Relaxed structures: monolayer ZrS2 on Pb(110)

The learned potential PET-MAD placed the sheet on the contact. DFT then relaxed the sheet and the contact's outer planes.

The sheet on a slab of the contact (Pb55S32Zr16), relaxed in r2SCAN+rVV10:
103
Lattice="14.7125 0 0 -7.3562 12.7414 0 0 0 26.4649" pbc="T T F"
Pb 0 0 7.063
Pb 8.694 1.158 7.063
Pb 2.675 2.317 7.063
Pb 11.369 3.475 7.063
Pb 5.35 4.633 7.063
Pb -0.669 5.791 7.063
Pb 8.025 6.95 7.063
Pb 2.006 8.108 7.063
Pb -4.013 9.266 7.063
Pb 4.681 10.425 7.063
Pb -1.337 11.583 7.063
Pb 11.703 0.579 8.551
Pb 5.684 1.738 8.551
Pb -0.334 2.896 8.551
Pb 8.359 4.054 8.551
Pb 2.341 5.212 8.551
Pb -3.678 6.371 8.551
Pb 5.016 7.529 8.551
Pb -1.003 8.687 8.551
Pb 7.691 9.846 8.551
Pb 1.672 11.004 8.551
Pb -4.347 12.162 8.551
Pb 0 0 10.346
Pb 8.694 1.158 10.346
Pb 2.675 2.317 10.346
Pb 11.369 3.475 10.346
Pb 5.35 4.633 10.346
Pb -0.669 5.791 10.346
Pb 8.025 6.95 10.346
Pb 2.006 8.108 10.346
Pb -4.013 9.266 10.346
Pb 4.681 10.425 10.346
Pb -1.337 11.583 10.346
Pb 11.703 0.579 12.166
Pb 5.684 1.738 12.166
Pb -0.334 2.896 12.166
Pb 8.359 4.054 12.166
Pb 2.341 5.212 12.166
Pb -3.678 6.371 12.166
Pb 5.016 7.529 12.166
Pb -1.003 8.687 12.166
Pb 7.691 9.846 12.166
Pb 1.672 11.004 12.166
Pb -4.347 12.162 12.166
Pb 8.71 1.155 13.741
Pb 11.388 3.496 13.732
Pb 1.973 8.074 13.748
Pb -3.985 9.291 13.735
Pb 4.644 10.405 13.745
Pb 2.635 2.282 13.751
Pb 5.327 4.612 13.756
Pb -0.692 5.798 13.824
Pb 8.031 6.952 13.759
Pb -1.278 11.608 13.796
Pb 7.272 12.718 13.816
S 1.933 0.819 16.506
S 5.616 0.797 16.51
S 12.945 0.816 16.516
S 0.075 4.005 16.517
S 3.772 4.006 16.507
S 7.461 3.997 16.518
S -1.757 7.174 16.529
S 5.607 7.179 16.502
S 9.297 7.186 16.536
S -3.584 10.363 16.53
S 0.09 10.371 16.536
S 7.446 10.368 16.5
S 9.284 0.816 16.583
S 11.108 4 16.576
S 1.917 7.19 16.561
S 3.746 10.38 16.556
Zr 1.923 2.942 18.005
Zr 5.613 2.933 17.988
Zr 12.977 2.927 18.025
Zr 0.082 6.111 18.042
Zr 3.784 6.125 18.012
Zr 7.44 6.116 18.013
Zr 11.131 6.138 18.04
Zr -1.745 9.304 18.018
Zr 5.622 9.296 17.996
Zr 9.275 9.319 18.022
Zr -3.585 12.508 18.002
Zr 3.788 12.499 18.047
Zr 7.444 12.483 17.997
Zr 9.275 2.95 18.067
Zr 1.923 9.314 18.057
Zr 0.079 12.486 18.051
S 0.101 1.869 19.439
S 3.766 1.88 19.426
S 1.935 5.053 19.439
S 5.606 5.051 19.439
S 3.78 8.242 19.443
S 7.44 8.246 19.443
S -5.433 11.441 19.432
S 5.625 11.423 19.445
S 7.42 1.88 19.462
S 11.13 1.878 19.467
S -1.751 5.055 19.464
S 9.27 5.077 19.466
S 0.078 8.244 19.464
S -3.597 8.257 19.453
S -1.769 11.428 19.453
S 1.923 11.434 19.471

The sheet on a slab of the contact (Pb66S32Zr16), relaxed in r2SCAN+rVV10:
114
Lattice="14.7125 0 0 -7.3562 12.7414 0 0 0 28.3978" pbc="T T F"
Pb 11.703 0.579 7.159
Pb 5.684 1.738 7.159
Pb -0.334 2.896 7.159
Pb 8.359 4.054 7.159
Pb 2.341 5.212 7.159
Pb -3.678 6.371 7.159
Pb 5.016 7.529 7.159
Pb -1.003 8.687 7.159
Pb 7.691 9.846 7.159
Pb 1.672 11.004 7.159
Pb -4.347 12.162 7.159
Pb 0 0 8.633
Pb 8.694 1.158 8.633
Pb 2.675 2.317 8.633
Pb 11.369 3.475 8.633
Pb 5.35 4.633 8.633
Pb -0.669 5.791 8.633
Pb 8.025 6.95 8.633
Pb 2.006 8.108 8.633
Pb -4.013 9.266 8.633
Pb 4.681 10.425 8.633
Pb -1.337 11.583 8.633
Pb 11.703 0.579 10.51
Pb 5.684 1.738 10.51
Pb -0.334 2.896 10.51
Pb 8.359 4.054 10.51
Pb 2.341 5.212 10.51
Pb -3.678 6.371 10.51
Pb 5.016 7.529 10.51
Pb -1.003 8.687 10.51
Pb 7.691 9.846 10.51
Pb 1.672 11.004 10.51
Pb -4.347 12.162 10.51
Pb 0 0 12.157
Pb 8.694 1.158 12.157
Pb 2.675 2.317 12.157
Pb 11.369 3.475 12.157
Pb 5.35 4.633 12.157
Pb -0.669 5.791 12.157
Pb 8.025 6.95 12.157
Pb 2.006 8.108 12.157
Pb -4.013 9.266 12.157
Pb 4.681 10.425 12.157
Pb -1.337 11.583 12.157
Pb 11.703 0.579 14.089
Pb 5.684 1.738 14.089
Pb -0.334 2.896 14.089
Pb 8.359 4.054 14.089
Pb 2.341 5.212 14.089
Pb -3.678 6.371 14.089
Pb 5.016 7.529 14.089
Pb -1.003 8.687 14.089
Pb 7.691 9.846 14.089
Pb 1.672 11.004 14.089
Pb -4.347 12.162 14.089
Pb 8.719 1.163 15.631
Pb 2.659 2.294 15.62
Pb 11.395 3.506 15.618
Pb 5.33 4.626 15.632
Pb 2.004 8.092 15.614
Pb -3.998 9.277 15.628
Pb 4.682 10.443 15.616
Pb -0.639 5.8 15.691
Pb 8.003 6.946 15.672
Pb -1.294 11.593 15.661
Pb 7.317 12.734 15.704
S 2.329 1.289 18.418
S 6.018 1.271 18.382
S 9.699 1.284 18.435
S 13.355 1.281 18.4
S 0.488 4.476 18.411
S 4.162 4.48 18.414
S 7.857 4.462 18.382
S 11.53 4.46 18.424
S -1.337 7.636 18.395
S 5.998 7.657 18.386
S 9.701 7.656 18.387
S -3.173 10.838 18.386
S 0.504 10.838 18.406
S 4.154 10.843 18.45
S 7.839 10.841 18.386
S 2.329 7.658 18.462
Zr 0.484 0.212 19.898
Zr 4.18 0.223 19.883
Zr 7.838 0.213 19.909
Zr 11.542 0.236 19.923
Zr -1.34 3.401 19.904
Zr 2.326 3.413 19.914
Zr 6.019 3.393 19.87
Zr 9.675 3.418 19.917
Zr -3.183 6.607 19.891
Zr 0.479 6.585 19.935
Zr 4.19 6.596 19.915
Zr 7.842 6.582 19.871
Zr -5.035 9.782 19.879
Zr -1.345 9.771 19.878
Zr 2.323 9.789 19.948
Zr 6.022 9.766 19.894
S 0.495 2.338 21.332
S 4.18 2.34 21.311
S 7.837 2.348 21.329
S 11.526 2.352 21.34
S -1.361 5.525 21.339
S 2.337 5.526 21.34
S 6.027 5.519 21.319
S 9.68 5.544 21.318
S -3.191 8.721 21.311
S 0.473 8.721 21.346
S 4.184 8.714 21.341
S 7.859 8.707 21.313
S -5.02 11.895 21.309
S -1.355 11.891 21.324
S 2.324 11.915 21.348
S 6.021 11.893 21.336
